Relaxed surfaces of Fe2N (P-31m)

Miller indices refer to the conventional cell with roughly a = 4.9 Å, c = 4.4 Å. A slab's termination, or an adsorbate's site, needn't be the most stable one. Unless it was free, the lattice is the bulk crystal's, which may come from another functional.

A (11-21) slab (60 Fe and 30 N atoms, net moment 60.1 μB), relaxed in r2SCAN:
90
Lattice="8.7231 0 0 0 9.9352 0 0 0 24.5968" pbc="T T F"
N 0 9.848 7.38
N 2.92 1.876 7.902
N 5.803 1.876 7.902
N 1.443 6.834 7.95
N 7.28 6.834 7.95
Fe 0 8.152 7.927
Fe 4.362 3.12 8.019
Fe 1.581 0.472 8.187
Fe 7.142 0.472 8.187
Fe 4.362 0.607 8.214
Fe 1.68 3.246 8.16
Fe 7.043 3.246 8.16
Fe 0 5.549 8.151
Fe 2.746 8.181 8.161
Fe 5.977 8.181 8.161
Fe 2.738 5.454 8.35
Fe 5.985 5.454 8.35
N 0 3.79 8.896
N 4.362 8.797 8.969
Fe 0 2.081 10.026
Fe 4.362 7.066 10.042
Fe 2.818 2.129 10.133
Fe 5.906 2.129 10.133
Fe 1.524 7.042 10.126
Fe 7.199 7.042 10.126
N 1.393 0.743 10.166
N 7.33 0.743 10.166
Fe 4.362 4.353 10.21
N 2.989 5.726 10.24
N 5.734 5.726 10.24
Fe 0 9.318 10.328
Fe 2.886 9.351 10.326
Fe 5.837 9.351 10.326
Fe 1.377 4.389 10.363
Fe 7.346 4.389 10.363
N 4.362 2.703 11.235
N 0 7.636 11.242
Fe 1.523 0.998 12.152
Fe 4.362 1.009 12.178
Fe 7.2 0.998 12.152
Fe 0 5.952 12.223
Fe 2.844 5.973 12.18
Fe 5.879 5.973 12.18
N 1.394 4.601 12.314
N 7.329 4.601 12.314
N 2.968 9.572 12.283
N 5.755 9.572 12.283
Fe 0 3.229 12.418
Fe 2.839 3.241 12.444
Fe 5.884 3.241 12.444
Fe 1.518 8.201 12.416
Fe 4.362 8.222 12.373
Fe 7.205 8.201 12.416
N 0 1.535 13.361
N 4.362 6.537 13.354
Fe 2.984 9.784 14.234
Fe 5.739 9.784 14.234
Fe 1.476 4.823 14.27
Fe 7.247 4.823 14.27
Fe 4.362 4.855 14.269
N 2.969 3.496 14.43
N 5.754 3.496 14.43
N 1.373 8.448 14.357
N 7.35 8.448 14.357
Fe 0 9.82 14.387
Fe 1.544 2.109 14.464
Fe 7.179 2.109 14.464
Fe 2.837 7.131 14.47
Fe 5.886 7.131 14.47
Fe 4.362 2.157 14.571
Fe 0 7.108 14.555
N 0 5.377 15.628
N 4.362 0.448 15.701
Fe 1.624 8.72 16.247
Fe 7.099 8.72 16.247
Fe 2.681 0.992 16.437
Fe 6.042 0.992 16.437
Fe 0 3.631 16.382
Fe 2.781 3.766 16.41
Fe 5.942 3.766 16.41
Fe 1.615 5.992 16.436
Fe 7.108 5.992 16.436
Fe 4.362 8.625 16.445
Fe 0 1.118 16.578
N 2.918 7.339 16.647
N 5.805 7.339 16.647
N 1.441 2.363 16.695
N 7.282 2.363 16.695
Fe 4.362 6.021 16.669
N 4.362 4.325 17.217

A (10-11) slab (24 Fe and 12 N atoms, net moment 23.3 μB), relaxed in r2SCAN:
36
Lattice="4.9694 0 0 -2.2804 6.039 0 0 0 25.7848" pbc="T T F"
Fe 1.59 5.798 7.396
N 2.269 0.637 7.582
Fe 3.265 2.278 7.89
Fe -0.753 4.9 8.076
N -0.061 3.146 8.298
Fe 0.785 1.41 8.507
N 2.695 5.677 8.869
Fe 1.632 3.868 8.999
Fe 3.264 0.463 9.656
Fe -0.966 2.919 10.11
Fe -1.733 5.512 10.747
N 2.354 3.732 10.874
Fe 1.5 2.002 11.051
N 2.269 0.259 11.368
Fe 0.776 4.546 11.685
N -0.073 2.803 11.861
Fe 3.978 1.04 12.065
Fe 3.25 3.625 12.668
Fe 1.322 0.036 13.116
Fe 0.595 2.622 13.72
N -0.324 0.858 13.924
Fe 1.517 5.155 14.1
N 2.304 3.403 14.417
Fe 3.073 1.66 14.734
N -0.061 5.968 14.911
Fe -0.944 4.188 15.038
Fe 0.57 0.743 15.675
Fe 1.309 3.198 16.129
Fe 0.66 5.833 16.786
N -0.402 4.024 16.916
Fe 3.788 2.252 17.278
N 4.634 0.516 17.487
Fe 3.046 4.801 17.709
Fe 1.308 1.384 17.895
N 2.303 3.025 18.203
Fe 0.703 3.903 18.389

A (21-31) slab (48 Fe and 24 N atoms, net moment 47.9 μB), relaxed in r2SCAN:
72
Lattice="6.6106 0 0 2.8786 9.3185 0 0 0 26.0262" pbc="T T F"
Fe 7.103 4.067 7.295
N 6.957 2.207 7.413
Fe 5.116 1.856 7.643
N 5.081 0.003 7.875
Fe 2.269 2.293 7.862
N 7.512 5.781 7.961
Fe 3.229 0.057 8.148
Fe 0.401 0.356 8.133
Fe 8.128 7.531 8.57
Fe 3.962 7.035 8.744
Fe 2.234 5.012 9.003
N 4.162 5.198 9.01
N 4.6 8.765 9.143
Fe 6.079 5.345 9.222
Fe 6.902 2.834 9.525
Fe 4.229 3.33 9.537
N 2.304 3.165 9.582
Fe 4.822 0.669 10.023
Fe 2.216 1.178 10.17
Fe 5.902 7.888 10.436
N 7.826 8.077 10.521
Fe 3.187 8.314 10.643
N 5.425 2.392 10.767
Fe 4.033 5.822 11.026
N 6.014 6.05 11.058
Fe 7.935 6.237 11.14
Fe 1.953 3.61 11.474
Fe 6.014 4.104 11.613
Fe 6.712 1.513 11.964
N 2.048 1.698 12.052
Fe 4.031 1.892 12.118
N 2.58 5.324 12.282
Fe 7.702 8.778 12.414
N 3.079 8.974 12.512
Fe 5.013 9.145 12.569
Fe 5.718 6.526 12.956
Fe 3.155 7.074 13.07
Fe 3.86 4.456 13.457
N 5.794 4.627 13.514
Fe 7.781 4.823 13.612
N 6.293 8.277 13.744
Fe 1.963 2.39 13.908
N 3.947 2.584 13.974
Fe 5.893 2.769 14.062
Fe 6.591 0.178 14.413
Fe 4.041 0.672 14.552
Fe 7.549 7.364 14.886
N 2.86 7.551 14.968
Fe 4.84 7.779 15
N 7.18 1.89 15.259
Fe 5.686 5.286 15.383
N 7.657 5.524 15.505
Fe 2.971 5.712 15.59
Fe 3.778 3.104 15.856
Fe 1.172 3.613 16.003
N 3.69 1.117 16.444
Fe 1.766 0.952 16.489
Fe 5.703 1.448 16.501
Fe 2.794 8.255 16.804
N 4.273 4.835 16.883
N 4.711 8.402 17.016
Fe 6.639 8.589 17.023
Fe 4.911 6.566 17.282
Fe 7.355 6.069 17.456
Fe 5.593 3.926 17.893
Fe 2.766 4.225 17.878
N 7.972 7.819 18.065
Fe 3.726 1.989 18.164
N 7.524 4.279 18.152
Fe 0.879 2.426 18.384
N 5.648 2.076 18.613
Fe 5.502 0.215 18.731
